Relaxed structures from a DFT study of gaseous RhH(CO); name: carbonylhydridorhodium

They can include metastable forms and fragments. An ion may have rearranged or come apart. Learned potentials proposed many of the starting structures.

The neutral form of RhH(CO) (1 C, 1 H, 1 O and 1 Rh atoms, singlet), relaxed in ωB97X-D3(BJ):
4
pbc="F F F"
Rh -0.072 0.361 -1.238
H -0.594 1.361 -0.224
C 0.239 -0.574 0.245
O 0.426 -1.148 1.217

The cation of RhH(CO) (1 C, 1 H, 1 O and 1 Rh atoms, charge +1, doublet), relaxed in ωB97X-D3(BJ):
4
pbc="F F F"
Rh -0.089 0.392 -1.275
H -0.59 1.374 -0.257
C 0.245 -0.598 0.293
O 0.434 -1.168 1.238

The anion of RhH(CO) (1 C, 1 H, 1 O and 1 Rh atoms, charge -1, doublet), relaxed in ωB97X-D3(BJ):
4
pbc="F F F"
Rh -0.149 0.652 -0.382
H -0.485 2.133 -1.244
C 0.204 -0.9 0.524
O 0.429 -1.885 1.101
